Relaxed structures from a DFT study of Sn(tBu)(NMe2)3 adsorbed on bare Cu(111)

They can include metastable forms and reference structures, such as a clean host or a free molecule. Learned potentials proposed many of the starting structures, and made any amorphous part.

The free adsorbate (C10H27N3Sn), relaxed in rev-vdW-DF2:
41
C10H27N3Sn
Sn 0.173 -0.016 0.011
C -2.059 0.554 2.007
C -1.846 -0.398 0.828
C -2.854 -0.086 -0.282
C -1.98 -1.852 1.282
H -1.99 1.61 1.704
H -3.07 0.396 2.427
H -1.331 0.389 2.815
H -2.748 -0.756 -1.149
H -3.883 -0.213 0.106
H -2.764 0.95 -0.643
H -3.007 -2.027 1.656
H -1.288 -2.098 2.1
H -1.799 -2.566 0.465
C 0.029 -2.272 -2.069
N 0.872 -1.609 -1.093
C 2.267 -1.579 -1.495
H 0.062 -1.804 -3.078
H -1.021 -2.283 -1.742
H 0.346 -3.326 -2.196
H 2.883 -1.097 -0.723
H 2.441 -1.041 -2.454
H 2.648 -2.611 -1.63
C 1.657 -0.503 2.614
N 1.498 0.423 1.51
C 2.719 1.148 1.209
H 0.712 -1.023 2.834
H 1.958 0.038 3.532
H 2.43 -1.28 2.426
H 2.998 1.801 2.059
H 2.581 1.78 0.321
H 3.586 0.477 1.021
C 0.057 1.59 -2.558
N 0.355 1.688 -1.142
C -0.068 2.953 -0.568
H 0.393 0.621 -2.956
H 0.593 2.382 -3.117
H -1.024 1.703 -2.798
H -1.159 3.15 -0.676
H 0.18 2.993 0.504
H 0.457 3.793 -1.063

The free adsorbate (C10H27N3Sn), relaxed in vdW-DF2:
41
C10H27N3Sn
Sn 0.194 -0.009 0.013
C -2.119 0.583 2.002
C -1.885 -0.4 0.835
C -2.892 -0.122 -0.302
C -2.004 -1.858 1.321
H -2.051 1.625 1.679
H -3.128 0.429 2.411
H -1.405 0.438 2.815
H -2.759 -0.801 -1.148
H -3.916 -0.261 0.072
H -2.816 0.903 -0.675
H -3.022 -2.037 1.696
H -1.312 -2.077 2.138
H -1.815 -2.578 0.522
C 0.051 -2.305 -2.081
N 0.921 -1.657 -1.087
C 2.316 -1.58 -1.551
H 0.038 -1.792 -3.058
H -0.977 -2.359 -1.717
H 0.393 -3.333 -2.261
H 2.947 -1.126 -0.785
H 2.438 -1.001 -2.482
H 2.699 -2.592 -1.743
C 1.653 -0.501 2.674
N 1.512 0.46 1.57
C 2.789 1.117 1.249
H 0.691 -0.957 2.916
H 2.012 0.016 3.575
H 2.367 -1.314 2.456
H 3.122 1.72 2.105
H 2.67 1.778 0.389
H 3.598 0.401 1.022
C 0.014 1.621 -2.593
N 0.396 1.726 -1.177
C -0.042 2.999 -0.582
H 0.356 0.671 -3.009
H 0.489 2.427 -3.168
H -1.075 1.699 -2.766
H -1.134 3.16 -0.64
H 0.254 3.047 0.469
H 0.435 3.839 -1.105

A slab (C10Cu108H27N3Sn), relaxed in rev-vdW-DF2 with the first 54 atoms held:
149
Lattice="13.2553 0 0 -6.6277 11.4794 0 0 0 30.399" pbc="T T F"
Cu 2.946 0 5.066
Cu 7.364 0 5.066
Cu 11.783 0 5.066
Cu 0.737 1.276 5.066
Cu 5.155 1.276 5.066
Cu 9.574 1.276 5.066
Cu -1.473 2.551 5.066
Cu 2.946 2.551 5.066
Cu 7.364 2.551 5.066
Cu 0.737 3.826 5.066
Cu 5.155 3.826 5.066
Cu 9.574 3.826 5.066
Cu -1.473 5.102 5.066
Cu 2.946 5.102 5.066
Cu 7.364 5.102 5.066
Cu -3.682 6.378 5.066
Cu 0.737 6.378 5.066
Cu 5.155 6.378 5.066
Cu -1.473 7.654 5.066
Cu 2.946 7.654 5.066
Cu 7.364 7.654 5.066
Cu -3.682 8.928 5.066
Cu 0.737 8.928 5.066
Cu 5.155 8.928 5.066
Cu -5.891 10.204 5.066
Cu -1.473 10.204 5.066
Cu 2.946 10.204 5.066
Cu 1.473 0 7.15
Cu 5.891 0 7.15
Cu 10.309 0 7.15
Cu -0.737 1.276 7.15
Cu 3.682 1.276 7.15
Cu 8.1 1.276 7.15
Cu 1.473 2.551 7.15
Cu 5.891 2.551 7.15
Cu 10.309 2.551 7.15
Cu -0.737 3.826 7.15
Cu 3.682 3.826 7.15
Cu 8.1 3.826 7.15
Cu -2.946 5.102 7.15
Cu 1.473 5.102 7.15
Cu 5.891 5.102 7.15
Cu -0.737 6.378 7.15
Cu 3.682 6.378 7.15
Cu 8.1 6.378 7.15
Cu -2.946 7.654 7.15
Cu 1.473 7.654 7.15
Cu 5.891 7.654 7.15
Cu -5.155 8.928 7.15
Cu -0.737 8.928 7.15
Cu 3.682 8.928 7.15
Cu -2.946 10.204 7.15
Cu 1.473 10.204 7.15
Cu 5.891 10.204 7.15
Cu 2.202 1.257 9.204
Cu 6.61 1.252 9.199
Cu 11.037 1.261 9.211
Cu -0.01 2.536 9.213
Cu 8.826 2.534 9.204
Cu 4.423 2.553 9.237
Cu 2.203 3.805 9.212
Cu 11.04 3.813 9.203
Cu -0.005 5.087 9.213
Cu 4.415 5.067 9.222
Cu 8.797 5.08 9.24
Cu -2.224 6.358 9.206
Cu 2.204 6.362 9.212
Cu -0.009 7.636 9.209
Cu 4.414 7.644 9.213
Cu 2.197 8.915 9.212
Cu 6.612 8.907 9.186
Cu -0.012 10.18 9.207
Cu 4.415 10.184 9.226
Cu -2.222 11.46 9.206
Cu 2.2 11.46 9.214
Cu 6.621 11.455 9.211
Cu 6.613 3.825 9.263
Cu 6.632 6.35 9.255
Cu 8.829 7.66 9.268
Cu -2.251 8.909 9.262
Cu -4.427 10.16 9.259
Cu 7.372 2.463 11.23
Cu 9.58 6.334 11.248
Cu 5.094 6.377 11.23
Cu 5.143 1.234 11.266
Cu 9.566 1.24 11.281
Cu 0.722 1.251 11.268
Cu 2.921 2.524 11.274
Cu 11.775 2.525 11.283
Cu 0.719 3.798 11.284
Cu 9.589 3.775 11.254
Cu -1.476 5.067 11.277
Cu 2.907 5.075 11.264
Cu 0.727 6.349 11.289
Cu -1.46 7.608 11.263
Cu 2.917 7.637 11.28
Cu 7.321 7.657 11.292
Cu 0.722 8.898 11.286
Cu 5.133 8.915 11.32
Cu -1.463 10.185 11.263
Cu 2.927 10.174 11.288
Cu 7.315 10.191 11.263
Cu 0.73 11.434 11.287
Cu -3.695 11.474 11.255
Cu 5.124 11.468 11.277
Cu 5.137 3.796 11.417
Cu 7.388 5.082 11.431
Cu -3.664 8.9 11.544
C 5.654 4.186 13.338
N 6.956 4.86 13.441
H 0.918 1.03 13.662
N -3.75 8.884 13.675
Sn 7.307 9.243 13.688
H 11.744 0.088 13.813
H 8.093 3.122 13.82
H 5.683 3.202 13.826
H 4.849 4.793 13.767
H 6.846 5.839 13.807
H 4.656 7.722 13.785
H -3.251 10.942 13.845
H -3.909 6.781 13.875
H -2.24 7.41 13.899
H -1.887 9.823 14.057
C -3.278 7.611 14.229
C 7.931 4.12 14.258
H 8.896 4.646 14.259
C -2.962 9.971 14.274
C 0.983 0.773 14.737
N 6.545 7.505 14.734
C 5.083 7.488 14.776
C 5.328 11.27 14.857
H 2.047 0.691 15.001
H 4.721 6.483 15.07
H 4.692 10.404 15.094
C 6.814 11.005 15.085
H 0.568 1.638 15.291
H 7.57 4 15.295
H -3.275 7.619 15.337
H -3.085 10.009 15.376
H 11.628 0.632 15.499
H 4.657 8.201 15.513
C 7.061 7.149 16.055
H 8.152 7.246 16.102
H 6.809 6.093 16.28
C 7.072 10.592 16.532
H -5.14 10.289 16.71
H 6.626 7.752 16.875
H 6.414 9.774 16.853
H -6.389 11.454 17.197

A slab (C10Cu108H27N3Sn), relaxed in vdW-DF2 with the first 54 atoms held:
149
Lattice="13.7917 0 0 -6.8958 11.9439 0 0 0 31.629" pbc="T T F"
Cu 3.065 0 5.271
Cu 7.662 0 5.271
Cu 12.259 0 5.271
Cu 0.766 1.327 5.271
Cu 5.363 1.327 5.271
Cu 9.961 1.327 5.271
Cu -1.533 2.655 5.271
Cu 3.065 2.655 5.271
Cu 7.662 2.655 5.271
Cu 0.767 3.981 5.271
Cu 5.363 3.981 5.271
Cu 9.961 3.981 5.271
Cu -1.533 5.308 5.271
Cu 3.065 5.308 5.271
Cu 7.662 5.308 5.271
Cu -3.831 6.636 5.271
Cu 0.766 6.636 5.271
Cu 5.363 6.636 5.271
Cu -1.533 7.963 5.271
Cu 3.065 7.963 5.271
Cu 7.662 7.963 5.271
Cu -3.831 9.289 5.271
Cu 0.767 9.289 5.271
Cu 5.363 9.289 5.271
Cu -6.13 10.617 5.271
Cu -1.533 10.617 5.271
Cu 3.065 10.617 5.271
Cu 1.533 0 7.439
Cu 6.13 0 7.439
Cu 10.726 0 7.439
Cu -0.766 1.327 7.439
Cu 3.831 1.327 7.439
Cu 8.428 1.327 7.439
Cu 1.533 2.655 7.439
Cu 6.13 2.655 7.439
Cu 10.726 2.655 7.439
Cu -0.766 3.981 7.439
Cu 3.831 3.981 7.439
Cu 8.428 3.981 7.439
Cu -3.065 5.308 7.439
Cu 1.533 5.308 7.439
Cu 6.13 5.308 7.439
Cu -0.767 6.636 7.439
Cu 3.831 6.636 7.439
Cu 8.428 6.636 7.439
Cu -3.065 7.963 7.439
Cu 1.533 7.963 7.439
Cu 6.13 7.963 7.439
Cu -5.363 9.289 7.439
Cu -0.767 9.289 7.439
Cu 3.831 9.289 7.439
Cu -3.065 10.617 7.439
Cu 1.533 10.617 7.439
Cu 6.13 10.617 7.439
Cu 2.287 1.296 9.571
Cu 6.867 1.296 9.566
Cu 11.48 1.305 9.577
Cu -0.015 2.626 9.581
Cu 9.181 2.63 9.568
Cu 4.603 2.657 9.63
Cu 2.288 3.946 9.581
Cu 11.485 3.959 9.57
Cu -0.008 5.282 9.581
Cu 4.591 5.253 9.596
Cu 9.139 5.271 9.619
Cu -2.313 6.605 9.568
Cu 2.288 6.608 9.576
Cu 6.897 6.589 9.625
Cu -0.012 7.938 9.574
Cu 4.581 7.946 9.558
Cu 9.187 7.962 9.64
Cu -2.357 9.26 9.643
Cu 2.279 9.27 9.579
Cu 6.88 9.265 9.566
Cu -0.017 10.583 9.571
Cu 4.585 10.598 9.583
Cu -2.32 11.915 9.572
Cu 2.282 11.92 9.582
Cu 6.893 11.896 9.601
Cu 6.868 3.974 9.668
Cu -4.62 10.554 9.664
Cu 5.276 6.648 11.646
Cu 0.743 1.285 11.726
Cu 5.349 1.271 11.726
Cu 9.952 1.274 11.749
Cu 7.68 2.532 11.676
Cu 3.025 2.611 11.736
Cu 12.25 2.608 11.748
Cu 0.74 3.935 11.747
Cu 9.983 3.904 11.711
Cu -1.536 5.251 11.741
Cu 3.006 5.271 11.717
Cu 0.748 6.588 11.749
Cu 9.985 6.574 11.689
Cu -1.51 7.895 11.714
Cu 3.011 7.934 11.733
Cu 7.619 7.951 11.719
Cu 0.746 9.245 11.748
Cu 5.302 9.267 11.725
Cu -1.517 10.586 11.71
Cu -3.847 11.932 11.707
Cu 0.756 11.881 11.75
Cu 5.314 11.921 11.737
Cu 3.03 10.576 11.751
Cu 7.586 10.578 11.8
Cu 7.724 5.285 11.919
Cu 5.317 3.951 11.976
Cu -3.77 9.231 12.086
C 5.855 4.38 13.929
N 7.17 5.085 13.995
H 7.042 6.059 14.306
H 4.973 8.249 14.266
N -3.875 9.24 14.293
H 0.849 1.16 14.394
H 5.924 3.409 14.418
H 5.065 4.974 14.386
Sn 7.695 9.784 14.357
H 8.351 3.412 14.542
H 9.614 7.147 14.518
H -3.236 11.265 14.489
H -2.48 7.652 14.571
H -1.941 10.072 14.639
C 8.155 4.424 14.9
H 9.091 4.982 14.888
C -3.499 7.923 14.873
C -2.989 10.28 14.887
H 12.344 0.054 14.952
C 5.333 7.98 15.262
N 6.814 7.985 15.307
H 2.266 0.795 15.387
C 1.177 0.882 15.401
H 4.952 6.974 15.494
H 7.77 4.372 15.925
C -6.411 11.554 15.909
C 5.855 11.761 15.941
H -3.524 7.942 15.972
H 4.872 8.668 15.99
H -3.077 10.307 15.983
H 0.925 1.726 16.063
H 5.324 10.887 16.327
H 12.508 0.665 16.599
C 7.247 7.635 16.677
H 8.328 7.722 16.784
H 6.971 6.593 16.899
H -4.806 10.956 17.293
C -5.88 11.163 17.299
H 6.774 8.256 17.453
H 7.399 10.293 17.71
H 0.853 0.053 18
